Relaxed structures from a DFT study of SiMe3(OEt) adsorbed on bare Mo(110)

They can include metastable forms and reference structures, such as a clean host or a free molecule. Learned potentials proposed many of the starting structures, and made any amorphous part.

A slab (C5H14Mo64OSi), relaxed in r2SCAN+rVV10 with the first 32 atoms held:
85
Lattice="10.8912 0 0 -3.6304 10.2683 0 0 0 31" pbc="T T F"
Mo 0.908 1.284 5
Mo 3.63 1.284 5
Mo 6.353 1.284 5
Mo 9.076 1.284 5
Mo 0 3.851 5
Mo 2.723 3.851 5
Mo 5.446 3.851 5
Mo 8.168 3.851 5
Mo -0.908 6.418 5
Mo 1.815 6.418 5
Mo 4.538 6.418 5
Mo 7.261 6.418 5
Mo -1.815 8.985 5
Mo 0.908 8.985 5
Mo 3.63 8.985 5
Mo 6.353 8.985 5
Mo 0 0 7.223
Mo 2.723 0 7.223
Mo 5.446 0 7.223
Mo 8.168 0 7.223
Mo -0.908 2.567 7.223
Mo 1.815 2.567 7.223
Mo 4.538 2.567 7.223
Mo 7.261 2.567 7.223
Mo -1.815 5.134 7.223
Mo 0.908 5.134 7.223
Mo 3.63 5.134 7.223
Mo 6.353 5.134 7.223
Mo -2.723 7.701 7.223
Mo 0 7.701 7.223
Mo 2.723 7.701 7.223
Mo 5.446 7.701 7.223
Mo 6.355 1.282 9.444
Mo 8.168 3.85 9.447
Mo -0.909 6.418 9.444
Mo 0.909 8.984 9.444
Mo 0.907 1.286 9.457
Mo 3.626 1.288 9.455
Mo 9.074 1.284 9.456
Mo 0.006 3.848 9.459
Mo 2.725 3.851 9.462
Mo 5.431 3.861 9.461
Mo 1.827 6.408 9.461
Mo 4.535 6.413 9.456
Mo 7.262 6.415 9.453
Mo -1.813 8.984 9.454
Mo 3.631 8.986 9.452
Mo 6.354 8.985 9.46
Mo 5.444 0.002 11.584
Mo 8.168 0.008 11.589
Mo 1.801 2.557 11.639
Mo 4.558 2.561 11.561
Mo 7.266 2.567 11.586
Mo 9.964 2.563 11.58
Mo 6.358 5.143 11.573
Mo 9.073 5.133 11.59
Mo 0.881 5.15 11.555
Mo -2.711 7.696 11.59
Mo -0.007 7.703 11.59
Mo 2.72 7.72 11.565
Mo 5.463 7.714 11.577
Mo -0.899 10.245 11.571
Mo 7.252 10.26 11.587
Mo 3.638 5.125 11.708
H 2.477 2.007 13.74
H 3.023 7.295 13.846
H 1.167 3.264 13.945
O 3.339 5.271 14.045
H 5.246 2.628 14.323
H 5.475 6.878 14.288
C 2.003 2.735 14.436
C 3.37 6.599 14.627
Si 3.269 3.929 15.095
C 4.745 6.987 15.1
H 1.555 2.116 15.22
C 4.941 3.139 15.243
H 2.625 6.652 15.424
H 4.746 8.032 15.417
H 5.721 3.868 15.475
H 5.077 6.368 15.936
H 4.924 2.389 16.04
H 1.684 4.945 16.732
C 2.686 4.512 16.77
H 3.354 5.231 17.248
H 2.634 3.635 17.421

A slab (C5H14Mo64OSi), relaxed in r2SCAN+rVV10 with the first 32 atoms held:
85
Lattice="10.8912 0 0 -3.6304 10.2683 0 0 0 31" pbc="T T F"
Mo 0.908 1.284 5
Mo 3.63 1.284 5
Mo 6.353 1.284 5
Mo 9.076 1.284 5
Mo 0 3.851 5
Mo 2.723 3.851 5
Mo 5.446 3.851 5
Mo 8.168 3.851 5
Mo -0.908 6.418 5
Mo 1.815 6.418 5
Mo 4.538 6.418 5
Mo 7.261 6.418 5
Mo -1.815 8.985 5
Mo 0.908 8.985 5
Mo 3.63 8.985 5
Mo 6.353 8.985 5
Mo 0 0 7.223
Mo 2.723 0 7.223
Mo 5.446 0 7.223
Mo 8.168 0 7.223
Mo -0.908 2.567 7.223
Mo 1.815 2.567 7.223
Mo 4.538 2.567 7.223
Mo 7.261 2.567 7.223
Mo -1.815 5.134 7.223
Mo 0.908 5.134 7.223
Mo 3.63 5.134 7.223
Mo 6.353 5.134 7.223
Mo -2.723 7.701 7.223
Mo 0 7.701 7.223
Mo 2.723 7.701 7.223
Mo 5.446 7.701 7.223
Mo 9.075 1.284 9.444
Mo -0.001 3.85 9.443
Mo 1.817 6.417 9.444
Mo 3.631 8.985 9.447
Mo 0.912 1.279 9.454
Mo 3.631 1.281 9.457
Mo 6.355 1.283 9.456
Mo 5.444 3.85 9.46
Mo 8.168 3.848 9.452
Mo 2.721 3.851 9.454
Mo -0.919 6.427 9.461
Mo 4.537 6.42 9.453
Mo 7.263 6.422 9.457
Mo -1.817 8.984 9.462
Mo 0.902 8.987 9.46
Mo 6.367 8.975 9.461
Mo 2.734 0.008 11.639
Mo 5.465 0.004 11.581
Mo 8.165 -0.001 11.587
Mo 10.871 0.005 11.561
Mo -0.906 2.562 11.585
Mo 1.806 2.589 11.572
Mo 4.547 2.575 11.587
Mo 7.261 2.558 11.589
Mo 0.916 5.131 11.589
Mo 3.62 5.139 11.59
Mo 6.335 5.122 11.578
Mo 9.08 5.113 11.563
Mo 0.027 7.685 11.554
Mo 2.726 7.702 11.591
Mo 5.443 7.692 11.575
Mo 8.16 7.71 11.707
H 2.001 0.532 13.74
H 8.845 5.512 13.809
H -0.27 9.595 13.934
O -2.394 7.53 14.043
H 6.389 5.893 14.299
H 6.495 10.028 14.404
C -1.118 10.096 14.434
C 8.495 6.194 14.604
C 7.136 5.774 15.093
Si -2.325 8.854 15.117
H 2.947 0.465 15.209
C 6.876 9.586 15.331
H 7.158 4.722 15.385
H -1.637 6.138 15.386
H 6.146 8.839 15.653
H 6.813 6.368 15.951
H 10.538 0.111 16.084
H -0.651 7.847 16.663
C -1.66 8.257 16.755
H -2.29 7.514 17.245
H -1.598 9.121 17.421

A slab (C5H14Mo64OSi), relaxed in r2SCAN+rVV10 with the first 32 atoms held:
85
Lattice="10.8912 0 0 -3.6304 10.2683 0 0 0 31" pbc="T T F"
Mo 0.908 1.284 5
Mo 3.63 1.284 5
Mo 6.353 1.284 5
Mo 9.076 1.284 5
Mo 0 3.851 5
Mo 2.723 3.851 5
Mo 5.446 3.851 5
Mo 8.168 3.851 5
Mo -0.908 6.418 5
Mo 1.815 6.418 5
Mo 4.538 6.418 5
Mo 7.261 6.418 5
Mo -1.815 8.985 5
Mo 0.908 8.985 5
Mo 3.63 8.985 5
Mo 6.353 8.985 5
Mo 0 0 7.223
Mo 2.723 0 7.223
Mo 5.446 0 7.223
Mo 8.168 0 7.223
Mo -0.908 2.567 7.223
Mo 1.815 2.567 7.223
Mo 4.538 2.567 7.223
Mo 7.261 2.567 7.223
Mo -1.815 5.134 7.223
Mo 0.908 5.134 7.223
Mo 3.63 5.134 7.223
Mo 6.353 5.134 7.223
Mo -2.723 7.701 7.223
Mo 0 7.701 7.223
Mo 2.723 7.701 7.223
Mo 5.446 7.701 7.223
Mo 6.347 1.289 9.449
Mo 8.171 3.849 9.449
Mo -0.908 6.419 9.449
Mo 0.909 8.983 9.446
Mo 3.631 8.986 9.446
Mo 0.905 1.285 9.457
Mo 3.633 1.284 9.454
Mo 9.076 1.282 9.453
Mo 2.732 3.849 9.462
Mo -0.002 3.854 9.451
Mo 5.429 3.858 9.467
Mo 1.829 6.405 9.46
Mo 4.534 6.416 9.459
Mo 7.261 6.413 9.455
Mo -1.812 8.988 9.458
Mo 6.353 8.981 9.459
Mo -0.002 0.003 11.594
Mo 8.168 0.011 11.584
Mo 4.535 2.547 11.628
Mo 1.784 2.552 11.565
Mo 7.278 2.568 11.573
Mo 9.975 2.566 11.594
Mo -1.811 5.135 11.591
Mo 0.894 5.127 11.568
Mo 6.374 5.144 11.567
Mo -2.708 7.699 11.593
Mo -0.008 7.699 11.59
Mo 2.712 7.717 11.568
Mo 5.464 7.72 11.576
Mo -0.913 10.249 11.58
Mo 1.82 10.253 11.57
Mo 3.639 5.152 11.701
H 3.766 2.082 13.728
H 2.836 7.243 13.866
H 5.337 2.966 14.009
O 3.641 5.353 14.07
H 5.414 7.324 14.052
C 4.392 2.631 14.465
H 1.183 3.437 14.514
C 3.432 6.681 14.606
C 4.731 7.377 14.914
H 4.551 8.43 15.134
H 4.654 1.879 15.215
Si 3.478 4.074 15.184
C 1.673 3.737 15.447
H 2.79 6.615 15.492
H 1.142 4.616 15.824
H 5.249 6.916 15.755
H 1.534 2.929 16.171
H 5.378 4.691 16.658
C 4.304 4.541 16.789
H 3.887 5.431 17.264
H 4.175 3.711 17.489

A slab (C5H14Mo64OSi), relaxed in r2SCAN+rVV10 with the first 32 atoms held:
85
Lattice="10.8912 0 0 -3.6304 10.2683 0 0 0 31" pbc="T T F"
Mo 0.908 1.284 5
Mo 3.63 1.284 5
Mo 6.353 1.284 5
Mo 9.076 1.284 5
Mo 0 3.851 5
Mo 2.723 3.851 5
Mo 5.446 3.851 5
Mo 8.168 3.851 5
Mo -0.908 6.418 5
Mo 1.815 6.418 5
Mo 4.538 6.418 5
Mo 7.261 6.418 5
Mo -1.815 8.985 5
Mo 0.908 8.985 5
Mo 3.63 8.985 5
Mo 6.353 8.985 5
Mo 0 0 7.223
Mo 2.723 0 7.223
Mo 5.446 0 7.223
Mo 8.168 0 7.223
Mo -0.908 2.567 7.223
Mo 1.815 2.567 7.223
Mo 4.538 2.567 7.223
Mo 7.261 2.567 7.223
Mo -1.815 5.134 7.223
Mo 0.908 5.134 7.223
Mo 3.63 5.134 7.223
Mo 6.353 5.134 7.223
Mo -2.723 7.701 7.223
Mo 0 7.701 7.223
Mo 2.723 7.701 7.223
Mo 5.446 7.701 7.223
Mo -0.002 3.85 9.448
Mo -0.906 6.417 9.448
Mo 0.905 8.986 9.449
Mo 0.91 1.285 9.458
Mo 3.633 1.286 9.455
Mo 6.355 1.282 9.45
Mo 9.079 1.283 9.452
Mo 2.725 3.855 9.456
Mo 5.43 3.864 9.469
Mo 8.162 3.854 9.452
Mo 1.831 6.407 9.457
Mo 4.543 6.409 9.462
Mo 7.261 6.415 9.454
Mo -1.818 8.983 9.458
Mo 3.627 8.985 9.451
Mo 6.35 8.984 9.457
Mo -0.002 0.004 11.596
Mo 8.168 0.005 11.598
Mo 1.8 2.542 11.572
Mo 4.522 2.548 11.576
Mo 7.272 2.544 11.563
Mo 9.977 2.563 11.593
Mo -1.8 5.133 11.568
Mo 0.891 5.128 11.567
Mo 6.357 5.144 11.632
Mo -2.711 7.711 11.585
Mo -0.008 7.712 11.581
Mo 2.728 7.715 11.565
Mo 5.453 7.735 11.566
Mo -0.905 10.261 11.598
Mo 1.814 10.266 11.583
Mo 3.621 5.13 11.705
H 6.686 4.359 13.753
H 1.41 4.916 13.864
H 6.207 6.101 13.973
O 3.446 5.177 14.084
H 1.902 7.375 14.249
H 4.718 2.231 14.336
C 6.279 5.115 14.46
C 2.111 5.27 14.64
Si 4.638 4.584 15.144
C 1.782 6.671 15.081
H 7.049 5.216 15.23
C 4.474 2.74 15.278
H 0.737 6.719 15.397
H 2.011 4.55 15.461
H 3.464 2.431 15.558
H 2.416 6.997 15.905
H 5.165 2.354 16.034
C 4.423 5.373 16.821
H 4.569 6.454 16.779
H 3.455 5.174 17.284
H 5.19 4.965 17.485

A slab (C5H14Mo64OSi), relaxed in r2SCAN+rVV10 with the first 32 atoms held:
85
Lattice="10.8912 0 0 -3.6304 10.2683 0 0 0 31" pbc="T T F"
Mo 0.908 1.284 5
Mo 3.63 1.284 5
Mo 6.353 1.284 5
Mo 9.076 1.284 5
Mo 0 3.851 5
Mo 2.723 3.851 5
Mo 5.446 3.851 5
Mo 8.168 3.851 5
Mo -0.908 6.418 5
Mo 1.815 6.418 5
Mo 4.538 6.418 5
Mo 7.261 6.418 5
Mo -1.815 8.985 5
Mo 0.908 8.985 5
Mo 3.63 8.985 5
Mo 6.353 8.985 5
Mo 0 0 7.223
Mo 2.723 0 7.223
Mo 5.446 0 7.223
Mo 8.168 0 7.223
Mo -0.908 2.567 7.223
Mo 1.815 2.567 7.223
Mo 4.538 2.567 7.223
Mo 7.261 2.567 7.223
Mo -1.815 5.134 7.223
Mo 0.908 5.134 7.223
Mo 3.63 5.134 7.223
Mo 6.353 5.134 7.223
Mo -2.723 7.701 7.223
Mo 0 7.701 7.223
Mo 2.723 7.701 7.223
Mo 5.446 7.701 7.223
Mo 3.63 1.282 9.447
Mo 6.352 1.285 9.446
Mo 8.169 3.849 9.449
Mo -0.909 6.419 9.449
Mo 0.913 8.979 9.449
Mo 0.908 1.287 9.459
Mo 9.073 1.28 9.458
Mo 0 3.855 9.455
Mo 2.726 3.853 9.459
Mo 5.432 3.864 9.46
Mo 1.832 6.41 9.467
Mo 4.529 6.419 9.462
Mo 7.263 6.414 9.45
Mo -1.815 8.986 9.453
Mo 3.628 8.984 9.454
Mo 6.355 8.983 9.457
Mo 5.441 0.015 11.57
Mo 8.173 0.019 11.581
Mo 1.797 2.549 11.576
Mo 4.548 2.552 11.568
Mo 7.269 2.569 11.589
Mo 9.969 2.569 11.594
Mo 0.888 5.124 11.567
Mo 6.368 5.141 11.567
Mo 9.073 5.134 11.591
Mo -2.714 7.703 11.593
Mo -0.017 7.701 11.573
Mo 2.726 7.72 11.627
Mo 5.476 7.716 11.565
Mo -3.628 10.266 11.594
Mo -0.908 10.258 11.585
Mo 3.623 5.118 11.701
H 3.468 8.201 13.739
H 4.439 3.025 13.86
H 1.919 7.289 14.039
H 1.865 2.949 14.069
O 3.643 4.92 14.067
H 6.089 6.894 14.467
C 2.866 7.635 14.482
C 3.852 3.592 14.604
C 2.553 2.902 14.926
H 2.733 1.85 15.154
Si 3.817 6.203 15.176
H 2.605 8.376 15.243
C 5.623 6.563 15.402
H 4.504 3.657 15.483
H 6.176 5.684 15.744
H 2.043 3.369 15.769
H 5.765 7.356 16.143
H 1.961 5.571 16.702
C 3.037 5.727 16.803
H 3.473 4.842 17.268
H 3.181 6.56 17.497

The free adsorbate (C5H14OSi), relaxed in r2SCAN+rVV10:
21
C5H14OSi
Si -0.341 -0.729 -0.056
C -0.96 -0.246 1.64
H -1.008 -1.12 2.293
H -0.304 0.483 2.122
H -1.962 0.187 1.592
C 1.375 -1.456 0.08
H 2.072 -0.784 0.584
H 1.781 -1.674 -0.91
H 1.355 -2.393 0.642
C -1.472 -1.968 -0.86
H -2.493 -1.588 -0.922
H -1.137 -2.189 -1.876
H -1.493 -2.908 -0.305
C 1.304 2.221 -0.306
C -0.14 1.936 -0.669
O -0.35 0.588 -1.053
H 1.605 1.67 0.587
H 1.966 1.934 -1.124
H 1.441 3.286 -0.106
H -0.798 2.196 0.169
H -0.44 2.553 -1.52

A slab (C5H14Mo64OSi), relaxed in rev-vdW-DF2 with the first 32 atoms held:
85
Lattice="10.9054 0 0 -3.6351 10.2817 0 0 0 31.0403" pbc="T T F"
Mo 0.909 1.286 5.006
Mo 3.635 1.286 5.006
Mo 6.361 1.286 5.006
Mo 9.088 1.286 5.006
Mo 0 3.856 5.006
Mo 2.727 3.856 5.006
Mo 5.453 3.856 5.006
Mo 8.179 3.856 5.006
Mo -0.909 6.426 5.006
Mo 1.817 6.426 5.006
Mo 4.544 6.426 5.006
Mo 7.27 6.426 5.006
Mo -1.817 8.997 5.006
Mo 0.909 8.997 5.006
Mo 3.635 8.997 5.006
Mo 6.361 8.997 5.006
Mo 0 0 7.232
Mo 2.727 0 7.232
Mo 5.453 0 7.232
Mo 8.179 0 7.232
Mo -0.909 2.57 7.232
Mo 1.817 2.57 7.232
Mo 4.544 2.57 7.232
Mo 7.27 2.57 7.232
Mo -1.817 5.141 7.232
Mo 0.909 5.141 7.232
Mo 3.635 5.141 7.232
Mo 6.361 5.141 7.232
Mo -2.727 7.711 7.232
Mo 0 7.711 7.232
Mo 2.727 7.711 7.232
Mo 5.453 7.711 7.232
Mo 0.909 1.289 9.467
Mo 3.63 1.288 9.464
Mo 6.363 1.284 9.455
Mo 9.086 1.285 9.466
Mo 0.005 3.852 9.47
Mo 2.728 3.857 9.474
Mo 5.438 3.867 9.472
Mo 8.178 3.856 9.458
Mo -0.911 6.427 9.456
Mo 1.83 6.416 9.471
Mo 4.54 6.419 9.468
Mo 7.271 6.425 9.464
Mo -1.817 8.995 9.464
Mo 0.909 8.996 9.454
Mo 3.636 8.999 9.462
Mo 6.363 8.997 9.469
Mo 5.451 0.004 11.598
Mo 8.178 0.007 11.602
Mo 1.805 2.561 11.648
Mo 4.563 2.566 11.572
Mo 7.274 2.57 11.6
Mo 9.977 2.566 11.593
Mo 9.084 5.14 11.604
Mo 0.884 5.155 11.567
Mo 6.363 5.15 11.589
Mo -2.717 7.706 11.603
Mo -0.008 7.713 11.602
Mo 2.725 7.731 11.574
Mo 5.47 7.724 11.591
Mo -0.9 10.259 11.584
Mo 7.261 10.273 11.601
Mo 3.642 5.13 11.729
H 2.532 2.026 13.751
H 2.992 7.325 13.85
H 1.169 3.241 13.984
O 3.331 5.297 14.082
H 5.453 6.953 14.336
H 5.346 2.824 14.415
C 2.026 2.725 14.467
C 3.339 6.636 14.652
C 4.705 7.053 15.143
H 1.599 2.07 15.245
Si 3.251 3.956 15.16
C 4.947 3.211 15.368
H 2.574 6.693 15.441
H 4.679 8.108 15.457
H 5.672 3.945 15.752
H 5.04 6.442 15.995
H 4.901 2.368 16.077
H 1.576 4.978 16.721
C 2.587 4.553 16.811
H 3.233 5.288 17.311
H 2.514 3.676 17.474

A slab (C5H14Mo64OSi), relaxed in vdW-DF2 with the first 32 atoms held:
85
Lattice="11.1831 0 0 -3.7277 10.5435 0 0 0 31.8308" pbc="T T F"
Mo 0.932 1.318 5.134
Mo 3.727 1.318 5.134
Mo 6.523 1.318 5.134
Mo 9.319 1.318 5.134
Mo 0 3.954 5.134
Mo 2.796 3.954 5.134
Mo 5.592 3.954 5.134
Mo 8.387 3.954 5.134
Mo -0.932 6.59 5.134
Mo 1.864 6.59 5.134
Mo 4.66 6.59 5.134
Mo 7.456 6.59 5.134
Mo -1.864 9.226 5.134
Mo 0.932 9.226 5.134
Mo 3.727 9.226 5.134
Mo 6.523 9.226 5.134
Mo 0 0 7.417
Mo 2.796 0 7.417
Mo 5.592 0 7.417
Mo 8.387 0 7.417
Mo -0.932 2.636 7.417
Mo 1.864 2.636 7.417
Mo 4.66 2.636 7.417
Mo 7.456 2.636 7.417
Mo -1.864 5.272 7.417
Mo 0.932 5.272 7.417
Mo 3.727 5.272 7.417
Mo 6.523 5.272 7.417
Mo -2.796 7.907 7.417
Mo 0 7.907 7.417
Mo 2.796 7.907 7.417
Mo 5.592 7.907 7.417
Mo 0.934 1.322 9.712
Mo 3.728 1.317 9.706
Mo 6.525 1.317 9.703
Mo 9.319 1.317 9.71
Mo -0.002 3.955 9.71
Mo 2.799 3.958 9.721
Mo 5.578 3.964 9.718
Mo 8.387 3.953 9.705
Mo -0.933 6.591 9.704
Mo 1.876 6.58 9.718
Mo 4.655 6.581 9.718
Mo 7.458 6.587 9.708
Mo -1.864 9.226 9.709
Mo 0.931 9.226 9.702
Mo 3.727 9.228 9.707
Mo 6.522 9.223 9.713
Mo 5.59 0.003 11.896
Mo 8.387 0.007 11.897
Mo 1.853 2.623 11.898
Mo 4.666 2.627 11.876
Mo 7.459 2.633 11.897
Mo 10.239 2.633 11.894
Mo 0.914 5.273 11.875
Mo 6.528 5.278 11.885
Mo 9.316 5.271 11.9
Mo -2.787 7.906 11.899
Mo -0.008 7.91 11.899
Mo 2.793 7.926 11.872
Mo 5.608 7.919 11.885
Mo -0.927 10.531 11.891
Mo 7.451 10.541 11.9
Mo 3.729 5.258 12.017
H 3.129 7.443 14.384
H 2.268 2.394 14.499
O 3.494 5.439 14.731
H 5.603 7.185 14.814
H 5.345 2.828 14.89
C 3.501 6.832 15.215
H 1.103 3.496 15.262
C 2.049 2.967 15.408
C 4.891 7.3 15.636
C 5.113 3.269 15.864
Si 3.446 4.143 15.864
H 4.854 8.358 15.91
H 2.778 6.933 16.027
H 5.926 3.958 16.111
H 1.905 2.232 16.208
H 5.267 6.735 16.493
H 5.117 2.459 16.602
C 3.075 4.811 17.597
H 2.098 5.299 17.652
H 3.827 5.511 17.968
H 3.051 3.962 18.287
